Relaxed structures: Fm-3m TiN(100) on I4/mmm Sr3Ti2O7(001)

9 cells of TiN(100) on 5 of Sr3Ti2O7(001), with [01-1] along [2-10]; the film is strained by −3.0% and −3.0% in the plane and +1.2% along its normal. The learned potential PET-MAD placed the film on the substrate, for up to three pairs of terminations. DFT then relaxed up to 6 Å on each side of the interface, with the rest of the substrate held and the rest of the film rigid, and the same atoms of each slab alone.

The interface (54 N, 70 O, 30 Sr and 74 Ti atoms), relaxed in r2SCAN+rVV10:
228
Lattice="3.896 7.7921 0 -7.7921 3.896 0 0 0 44.8" pbc="T T F"
O -3.9 3.893 6.628
O -0.004 3.893 6.628
O -3.9 7.789 6.628
O -0.004 7.789 6.628
O 3.892 7.789 6.628
Sr -1.94 1.952 6.829
Sr -5.836 5.848 6.829
Sr -1.94 5.848 6.829
Sr 1.956 5.848 6.829
Sr -1.94 9.744 6.829
Ti -7.787 3.898 8.537
Ti -3.891 3.898 8.537
Ti 0.005 3.898 8.537
Ti -3.891 7.794 8.537
Ti 0.005 7.794 8.537
O -0.001 1.946 8.577
O -5.845 3.894 8.577
O -1.949 3.894 8.577
O 1.947 3.894 8.577
O -3.897 5.842 8.577
O -0.001 5.842 8.577
O -1.949 7.79 8.577
O 1.947 7.79 8.577
O -3.897 9.738 8.577
O -0.001 9.738 8.577
O -3.898 3.894 10.545
O -0.002 3.894 10.545
O -3.898 7.79 10.545
O -0.002 7.79 10.545
O 3.894 7.79 10.545
Sr -1.943 1.949 10.559
Sr -5.839 5.845 10.559
Sr -1.943 5.845 10.559
Sr 1.953 5.845 10.559
Sr -1.943 9.741 10.559
Ti 0 0 12.514
O -3.896 1.948 12.485
O 0 1.948 12.485
O -5.844 3.896 12.485
Ti -3.896 3.896 12.514
O -1.948 3.896 12.485
Ti 0 3.896 12.514
O 1.948 3.896 12.485
O -3.896 5.844 12.485
O 0 5.844 12.485
Ti -3.896 7.792 12.514
O -1.948 7.792 12.485
Ti 0 7.792 12.514
O 1.948 7.792 12.485
O -3.896 9.74 12.485
Sr -1.948 1.948 14.282
Sr -5.844 5.844 14.282
Sr -1.948 5.844 14.282
Sr 1.948 5.844 14.282
Sr -1.948 9.74 14.282
O 0 0 14.471
O -3.896 3.896 14.471
O 0 3.896 14.471
O -3.896 7.792 14.471
O 0 7.792 14.471
O -1.948 1.948 16.757
O -5.844 5.844 16.757
O -1.948 5.844 16.757
O 1.948 5.844 16.757
O -1.948 9.74 16.757
Sr 0 0 16.946
Sr -3.896 3.896 16.946
Sr 0 3.896 16.946
Sr -3.896 7.792 16.946
Sr 0 7.792 16.946
O -3.896 1.948 18.743
Ti -1.948 1.948 18.714
O 0 1.948 18.743
O -5.844 3.896 18.743
O -1.948 3.896 18.743
O 1.948 3.896 18.743
Ti -5.844 5.844 18.714
O -3.896 5.844 18.743
Ti -1.948 5.844 18.714
O 0 5.844 18.743
Ti 1.948 5.844 18.714
O -1.948 7.792 18.743
O 1.948 7.792 18.743
O -3.896 9.74 18.743
Ti -1.948 9.74 18.714
O -2.001 2.025 20.749
Sr -3.987 3.897 20.657
Sr 0.088 3.894 20.655
O -5.847 5.844 20.679
O -1.889 5.766 20.75
O 1.868 5.892 20.704
Sr -3.933 7.835 20.689
Sr -0.001 7.795 20.672
O -1.872 9.695 20.702
Sr -3.864 11.648 20.688
Ti -1.939 1.976 22.565
O -0.023 1.964 22.638
O -5.847 3.884 22.625
O 1.943 3.911 22.621
O -3.879 5.828 22.631
Ti -1.961 5.82 22.563
O -3.897 9.743 22.556
Ti -5.846 5.846 22.679
Ti 1.946 5.856 22.723
O -1.935 7.727 22.719
O 1.928 7.859 22.726
Ti -1.956 9.733 22.718
O -3.85 1.961 22.834
O -1.949 3.899 22.93
O -0.052 5.838 22.856
Sr -3.901 7.845 24.442
Sr -3.901 11.643 24.445
Sr 0.122 3.808 24.462
Sr -4.02 3.98 24.457
O -5.849 5.848 24.548
Sr -0.007 7.808 24.481
O 2.057 5.895 24.574
O -2.035 9.679 24.572
O -1.542 1.916 25.098
O -2.412 5.886 25.113
Ti -1.407 1.939 26.912
Ti -2.567 5.873 26.922
N -3.296 7.802 27.299
N 3.212 7.808 27.304
N 0.572 2.624 27.354
N -1.989 3.905 27.399
N -4.549 5.192 27.364
N 1.9 5.181 27.436
N -0.67 6.512 27.359
N 0.589 9.097 27.351
N -1.987 10.429 27.433
Ti -3.932 3.266 27.637
Ti -6.534 4.587 27.585
Ti -0.048 4.55 27.637
Ti -5.235 7.126 27.584
Ti 1.287 7.128 27.597
Ti -1.372 8.483 27.591
Ti -3.941 9.752 27.608
N -1.351 1.976 29.575
Ti 0.541 2.577 29.63
N -3.948 3.255 29.579
Ti -1.99 3.908 29.626
N -6.512 4.565 29.558
N -0.032 4.562 29.579
Ti -4.52 5.241 29.629
Ti 1.936 5.206 29.633
N -2.628 5.841 29.574
Ti -0.755 6.505 29.631
N -5.259 7.148 29.558
N 1.242 7.14 29.564
Ti -3.276 7.758 29.633
Ti 3.193 7.853 29.634
N -1.325 8.47 29.562
Ti 0.671 9.105 29.632
N -3.938 9.753 29.579
Ti -2.021 10.402 29.632
Ti -1.339 1.946 31.747
N 0.615 2.618 31.745
Ti -3.922 3.265 31.68
N -1.99 3.909 31.746
Ti -6.553 4.566 31.675
Ti -0.058 4.552 31.68
N -4.594 5.2 31.746
Ti -2.641 5.872 31.747
N -0.68 6.504 31.745
Ti -5.22 7.147 31.675
Ti 1.267 7.17 31.676
N -3.291 7.81 31.745
N 3.206 7.8 31.745
Ti -1.351 8.44 31.675
N 0.595 9.106 31.745
Ti -3.938 9.753 31.68
N 1.898 5.204 31.757
N -1.982 10.406 31.756
N -1.341 1.96 33.837
N -3.938 3.258 33.837
N -6.535 4.557 33.837
N -0.042 4.557 33.837
N -2.639 5.856 33.837
N -5.237 7.154 33.837
N 1.257 7.154 33.837
N -1.341 8.453 33.837
N -3.938 9.752 33.837
Ti 0.607 2.611 33.869
Ti -1.991 3.909 33.869
Ti -4.588 5.208 33.869
Ti 1.906 5.208 33.869
Ti -0.692 6.507 33.869
Ti -3.289 7.805 33.869
Ti 3.204 7.805 33.869
Ti 0.607 9.104 33.869
Ti -1.99 10.403 33.869
Ti -1.344 1.959 35.965
N 0.606 2.608 35.988
Ti -3.941 3.258 35.965
N -1.992 3.907 35.988
Ti -6.539 4.556 35.965
Ti -0.045 4.556 35.965
N -4.589 5.205 35.988
N 1.904 5.205 35.988
Ti -2.643 5.855 35.965
N -0.693 6.504 35.988
Ti -5.24 7.154 35.965
Ti 1.253 7.154 35.965
N -3.29 7.803 35.988
N 3.203 7.803 35.988
Ti -1.344 8.453 35.965
N 0.606 9.101 35.988
Ti -3.941 9.751 35.965
N -1.992 10.4 35.988
Ti 0.605 2.609 37.998
Ti -1.992 3.908 37.998
Ti -4.589 5.206 37.998
Ti 1.904 5.206 37.998
Ti -0.693 6.505 37.998
Ti -3.291 7.803 37.998
Ti 3.203 7.803 37.998
Ti 0.605 9.102 37.998
Ti -1.992 10.401 37.998
N -1.343 1.961 38.214
N -3.94 3.259 38.214
N -6.537 4.558 38.214
N -0.044 4.558 38.214
N -2.641 5.857 38.214
N -5.239 7.155 38.214
N 1.255 7.155 38.214
N -1.342 8.454 38.214
N -3.94 9.753 38.214

The strained slab of Fm-3m TiN(100) alone (54 N and 54 Ti atoms), relaxed in r2SCAN+rVV10:
108
Lattice="3.896 7.7921 0 -7.7921 3.896 0 0 0 24" pbc="T T F"
N 0.602 2.616 6.598
N -1.995 3.915 6.598
N -4.593 5.213 6.597
N 1.901 5.213 6.597
N -0.697 6.512 6.597
N -3.294 7.811 6.598
N 3.199 7.811 6.597
N 0.602 9.109 6.598
N -1.995 10.408 6.597
Ti -1.346 1.967 6.801
Ti -3.943 3.265 6.801
Ti -6.541 4.564 6.801
Ti -0.047 4.564 6.801
Ti -2.645 5.863 6.801
Ti -5.242 7.161 6.801
Ti 1.251 7.161 6.801
Ti -1.346 8.46 6.801
Ti -3.943 9.759 6.801
N -1.346 1.967 8.787
N -3.943 3.265 8.787
N -6.541 4.564 8.787
N -0.048 4.564 8.787
N -2.645 5.863 8.787
N -5.242 7.161 8.787
N 1.252 7.162 8.787
N -1.346 8.46 8.787
N -3.943 9.759 8.787
Ti 0.602 2.616 8.861
Ti -1.996 3.915 8.861
Ti -4.593 5.213 8.861
Ti 1.9 5.213 8.861
Ti -0.696 6.512 8.861
Ti -3.294 7.811 8.861
Ti 3.199 7.811 8.861
Ti 0.602 9.109 8.861
Ti -1.995 10.408 8.861
Ti -1.346 1.966 10.903
Ti -3.943 3.265 10.903
Ti -6.541 4.564 10.903
Ti -0.047 4.564 10.903
Ti -2.645 5.862 10.903
Ti -5.242 7.161 10.903
Ti 1.251 7.161 10.903
Ti -1.346 8.46 10.903
Ti -3.943 9.759 10.903
N 0.602 2.616 10.975
N -1.995 3.915 10.975
N -4.593 5.213 10.975
N 1.901 5.213 10.975
N -0.697 6.512 10.975
N -3.294 7.811 10.975
N 3.199 7.811 10.975
N 0.602 9.109 10.975
N -1.995 10.408 10.975
N -1.345 1.965 13.055
Ti 0.602 2.617 13.087
N -3.943 3.264 13.055
Ti -1.995 3.915 13.087
N -6.54 4.563 13.055
N -0.047 4.563 13.055
Ti -4.593 5.214 13.087
Ti 1.901 5.214 13.087
N -2.644 5.862 13.055
Ti -0.697 6.513 13.087
N -5.241 7.16 13.055
N 1.252 7.16 13.055
Ti -3.294 7.811 13.087
Ti 3.199 7.811 13.087
N -1.345 8.459 13.055
Ti 0.602 9.11 13.087
N -3.943 9.758 13.055
Ti -1.995 10.409 13.087
Ti -1.349 1.965 15.183
N 0.601 2.614 15.206
Ti -3.946 3.264 15.183
N -1.996 3.912 15.206
Ti -6.543 4.562 15.183
Ti -0.05 4.562 15.183
N -4.594 5.211 15.206
N 1.9 5.211 15.206
Ti -2.647 5.861 15.183
N -0.698 6.51 15.206
Ti -5.245 7.16 15.183
Ti 1.248 7.16 15.183
N -3.295 7.808 15.206
N 3.198 7.808 15.206
Ti -1.349 8.459 15.183
N 0.601 9.107 15.206
Ti -3.946 9.757 15.183
N -1.996 10.406 15.206
Ti 0.601 2.615 17.216
Ti -1.997 3.913 17.216
Ti -4.594 5.212 17.216
Ti 1.899 5.212 17.216
Ti -0.698 6.511 17.216
Ti -3.296 7.809 17.216
Ti 3.198 7.809 17.216
Ti 0.601 9.108 17.216
Ti -1.997 10.407 17.216
N -1.347 1.966 17.433
N -3.945 3.265 17.433
N -6.542 4.564 17.433
N -0.049 4.564 17.433
N -2.646 5.862 17.433
N -5.243 7.161 17.433
N 1.25 7.161 17.433
N -1.347 8.46 17.433
N -3.945 9.759 17.433
